Relaxed structures: Pnma NaMgF3(010) on Cmc21 SrBi2Ta2O9(100)

1 cell of NaMgF3(010) on 1 of SrBi2Ta2O9(100), with [001] along [001]; the film is strained by +4.7% and +1.7% in the plane and −1.5% along its normal. The learned potential PET-MAD placed the film on the substrate, for up to three pairs of terminations. DFT then relaxed up to 6 Å on each side of the interface, with the rest of the substrate held and the rest of the film rigid, and the same atoms of each slab alone.

The interface (8 Bi, 30 F, 10 Mg, 10 Na, 36 O, 4 Sr and 8 Ta atoms), relaxed in r2SCAN+rVV10:
106
Lattice="5.518 0 0 0 5.5331 0 0 0 57.6" pbc="T T F"
O 1.393 0.342 7.088
O 4.155 5.213 7.088
Bi 5.297 0.95 8.197
Bi 2.537 4.596 8.185
O 2.872 0.779 9.498
O 0.115 4.758 9.498
O 4.294 2.709 11.237
O 1.533 2.82 11.243
Ta 2.834 1.353 11.299
Ta 0.074 4.178 11.298
O 1.445 0.042 11.758
O 4.205 5.49 11.759
Sr 0.034 1.392 13.375
O 2.891 1.611 13.375
O 0.132 3.922 13.375
Sr 2.792 4.141 13.375
O 1.41 0.084 15.088
O 4.169 5.449 15.088
Ta 2.833 1.373 15.477
O 4.364 2.648 15.476
O 1.605 2.885 15.476
Ta 0.073 4.16 15.477
O 2.911 1.032 17.325
O 0.152 4.501 17.325
Bi 5.305 1.216 18.32
Bi 2.546 4.317 18.32
O 4.055 2.712 19.531
O 1.296 2.821 19.531
O 1.296 0.055 19.596
O 4.055 5.478 19.596
Bi 2.546 1.55 20.808
Bi 5.305 3.983 20.808
O 0.152 1.734 21.802
O 2.911 3.799 21.802
O 1.605 0.118 23.651
Ta 0.073 1.393 23.651
Ta 2.833 4.14 23.651
O 4.364 5.415 23.651
O 4.169 2.682 24.04
O 1.41 2.851 24.04
O 0.132 1.156 25.753
Sr 2.792 1.375 25.753
Sr 0.034 4.158 25.753
O 2.891 4.378 25.753
O 4.208 2.725 27.351
O 1.45 2.809 27.354
Ta 0.069 1.421 27.827
Ta 2.828 4.112 27.835
O 1.526 0.054 27.924
O 4.288 5.48 27.92
O 0.147 2.07 29.602
O 2.919 3.482 29.609
Bi 2.344 1.698 30.945
Bi 5.104 3.814 30.885
O 4.129 2.302 31.873
O 1.353 3.238 31.883
F 2.624 0.322 33.012
F 5.397 5.293 33.143
Mg 4.281 1.455 33.695
Mg 1.498 4.124 33.693
F 2.967 2.929 34.23
F 0.202 2.662 34.287
F 3.98 0.877 35.518
F 1.557 4.745 35.526
Na 1.711 1.476 35.59
Na 4.338 4.083 35.622
F 0.365 2.499 37.106
Mg 4.301 1.321 37.43
Mg 1.446 4.208 37.431
F 5.268 5.157 37.368
F 3.076 2.962 37.468
F 2.624 0.244 37.853
F 4.823 1.228 39.334
Na 1.588 1.672 39.334
F 0.996 3.991 39.334
Na 4.234 4.439 39.334
F 2.668 0.246 40.827
F 3.151 3.011 40.828
Mg 4.29 1.392 41.193
Mg 1.53 4.157 41.194
F 0.393 2.538 41.559
F 5.426 5.303 41.557
Na 1.474 1.113 43.053
F 3.756 1.559 43.052
Na 4.342 3.881 43.052
F 2.064 4.326 43.052
F 0.392 2.539 44.546
F 5.425 5.304 44.548
Mg 4.288 1.394 44.912
Mg 1.529 4.159 44.912
F 2.667 0.247 45.279
F 3.151 3.014 45.278
F 4.821 1.227 46.786
Na 1.586 1.664 46.76
F 0.997 3.989 46.786
Na 4.232 4.433 46.756
F 2.666 0.251 48.275
F 3.153 3.017 48.275
Mg 4.305 1.384 48.669
Mg 1.514 4.148 48.67
F 0.409 2.522 49.028
F 5.41 5.29 49.025
Na 1.664 1.079 50.307
Na 4.153 3.847 50.309
F 3.815 1.605 50.52
F 2.002 4.372 50.522

The strained slab of Pnma NaMgF3(010) alone (30 F, 10 Mg and 10 Na atoms), relaxed in r2SCAN+rVV10:
50
Lattice="5.518 0 0 0 5.5331 0 0 0 30.24" pbc="T T F"
F 2.826 0.126 6.541
F 3.03 2.895 6.542
Mg 4.233 1.406 6.927
Mg 1.62 4.173 6.928
F 0.247 2.723 7.123
F 0.087 5.488 7.121
Na 1.471 1.226 8.669
Na 4.378 3.995 8.658
F 3.778 1.55 8.785
F 2.073 4.319 8.787
F 0.391 2.577 10.245
F 5.458 5.344 10.246
Mg 4.303 1.42 10.654
Mg 1.544 4.186 10.655
F 2.705 0.244 11.034
F 3.141 3.01 11.034
F 4.835 1.237 12.522
Na 1.6 1.681 12.522
F 1.008 4 12.522
Na 4.245 4.448 12.522
F 2.68 0.256 14.015
F 3.163 3.021 14.016
Mg 4.302 1.401 14.381
Mg 1.542 4.166 14.382
F 0.405 2.547 14.747
F 5.439 5.312 14.745
Na 1.486 1.122 16.241
F 3.768 1.569 16.24
Na 4.354 3.89 16.24
F 2.076 4.335 16.24
F 0.404 2.549 17.734
F 5.437 5.313 17.736
Mg 4.301 1.403 18.1
Mg 1.541 4.168 18.1
F 2.679 0.257 18.467
F 3.163 3.023 18.466
Na 1.598 1.673 19.947
Na 4.244 4.442 19.944
F 4.833 1.236 19.974
F 1.009 3.998 19.974
F 2.678 0.26 21.463
F 3.165 3.026 21.463
Mg 4.317 1.393 21.857
Mg 1.527 4.157 21.858
F 0.421 2.532 22.215
F 5.421 5.299 22.213
Na 1.676 1.089 23.495
Na 4.165 3.856 23.497
F 3.827 1.614 23.708
F 2.014 4.381 23.71

The interface (8 Bi, 30 F, 10 Mg, 10 Na, 36 O, 4 Sr and 8 Ta atoms), relaxed in r2SCAN+rVV10:
106
Lattice="5.518 0 0 0 5.5331 0 0 0 57.6" pbc="T T F"
O 1.393 0.342 7.168
O 4.155 5.213 7.168
Bi 5.297 0.95 8.278
Bi 2.537 4.596 8.266
O 2.872 0.779 9.579
O 0.115 4.758 9.579
O 4.294 2.709 11.318
O 1.533 2.82 11.324
Ta 2.834 1.353 11.38
Ta 0.074 4.178 11.379
O 1.445 0.042 11.838
O 4.205 5.49 11.839
Sr 0.034 1.392 13.456
O 2.891 1.611 13.456
O 0.132 3.922 13.456
Sr 2.792 4.141 13.456
O 1.41 0.084 15.169
O 4.169 5.449 15.169
Ta 2.833 1.373 15.557
O 4.364 2.648 15.557
O 1.605 2.885 15.557
Ta 0.073 4.16 15.557
O 2.911 1.032 17.406
O 0.152 4.501 17.406
Bi 5.305 1.216 18.4
Bi 2.546 4.317 18.4
O 4.055 2.712 19.612
O 1.296 2.821 19.612
O 1.296 0.055 19.677
O 4.055 5.478 19.677
Bi 2.546 1.55 20.889
Bi 5.305 3.983 20.889
O 0.152 1.734 21.883
O 2.911 3.799 21.883
O 1.605 0.118 23.732
Ta 0.073 1.393 23.732
Ta 2.833 4.14 23.732
O 4.364 5.415 23.732
O 4.169 2.682 24.12
O 1.41 2.851 24.12
O 0.132 1.156 25.833
Sr 2.792 1.375 25.833
Sr 0.034 4.158 25.833
O 2.891 4.378 25.833
O 4.202 2.72 27.476
O 1.443 2.813 27.47
Ta 0.079 1.408 27.916
Ta 2.836 4.125 27.916
O 1.542 0.059 27.962
O 4.3 5.474 27.967
O 0.136 1.928 29.73
O 2.874 3.603 29.73
Bi 2.656 1.725 30.938
Bi 5.424 3.805 30.944
O 4.167 2.6 32.036
O 1.409 2.927 32.049
F 2.42 0.756 33.148
F 5.311 4.782 33.143
Na 0.143 1.444 33.429
Na 2.862 4.057 33.431
F 4.269 2.53 34.831
Mg 2.697 1.327 35.078
F 1.49 2.973 35.087
Mg 5.394 4.201 35.081
F 3.716 5.202 35.174
F 1.014 0.265 35.454
F 3.113 1.391 37.007
Na 5.442 1.619 37.018
F 5.061 3.93 37.009
Na 2.669 4.325 37.006
F 1.073 0.257 38.526
F 1.556 3.022 38.527
Mg 2.695 1.402 38.893
Mg 5.453 4.167 38.893
F 4.316 2.548 39.258
F 3.831 5.314 39.256
Na 5.397 1.123 40.753
F 2.16 1.57 40.752
Na 2.747 3.891 40.752
F 0.469 4.336 40.752
F 4.315 2.55 42.245
F 3.83 5.314 42.247
Mg 2.693 1.404 42.612
Mg 5.452 4.169 42.612
F 1.072 0.258 42.978
F 1.556 3.024 42.978
F 3.228 1.238 44.471
Na 5.511 1.682 44.472
F 4.919 4.001 44.472
Na 2.638 4.449 44.471
F 1.095 0.246 45.96
F 1.534 3.012 45.96
Mg 2.696 1.421 46.336
Mg 5.453 4.186 46.337
F 4.299 2.578 46.743
F 3.848 5.344 46.738
F 2.17 1.554 48.205
F 0.458 4.322 48.205
Na 5.379 1.206 48.32
Na 2.769 3.972 48.317
F 4.151 2.719 49.879
F 3.991 5.482 49.882
Mg 2.622 1.401 50.065
Mg 0.006 4.167 50.064
F 1.211 0.123 50.458
F 1.413 2.886 50.461

The strained slab of Pnma NaMgF3(010) alone (30 F, 10 Mg and 10 Na atoms), relaxed in r2SCAN+rVV10:
50
Lattice="5.518 0 0 0 5.5331 0 0 0 30.24" pbc="T T F"
F 2.276 1.614 6.533
F 0.464 4.381 6.532
Na 0.131 1.083 6.734
Na 2.608 3.851 6.735
F 4.405 2.506 8.042
F 3.854 5.274 8.042
Mg 2.763 1.384 8.382
Mg 5.495 4.151 8.382
F 1.119 0.258 8.775
F 1.622 3.025 8.774
F 3.277 1.224 10.269
Na 0.04 1.66 10.287
F 4.981 3.989 10.269
Na 2.697 4.427 10.289
F 1.127 0.248 11.777
F 1.611 3.013 11.778
Mg 2.749 1.394 12.144
Mg 5.508 4.159 12.144
F 4.371 2.539 12.509
F 3.886 5.305 12.507
Na 5.452 1.115 14.004
F 2.215 1.561 14.002
Na 2.802 3.882 14.002
F 0.523 4.328 14.003
F 4.37 2.541 15.496
F 3.885 5.306 15.498
Mg 2.748 1.396 15.863
Mg 5.507 4.161 15.862
F 1.127 0.249 16.229
F 1.61 3.015 16.228
F 3.283 1.23 17.722
Na 0.048 1.673 17.723
F 4.974 3.993 17.723
Na 2.693 4.441 17.722
F 1.15 0.238 19.211
F 1.589 3.004 19.211
Mg 2.75 1.412 19.587
Mg 5.507 4.178 19.587
F 4.353 2.57 19.994
F 3.903 5.335 19.989
F 2.225 1.546 21.456
F 0.512 4.313 21.456
Na 5.433 1.197 21.571
Na 2.824 3.963 21.568
F 4.206 2.71 23.13
F 4.046 5.474 23.133
Mg 2.677 1.392 23.316
Mg 0.06 4.159 23.315
F 1.266 0.114 23.709
F 1.467 2.877 23.712
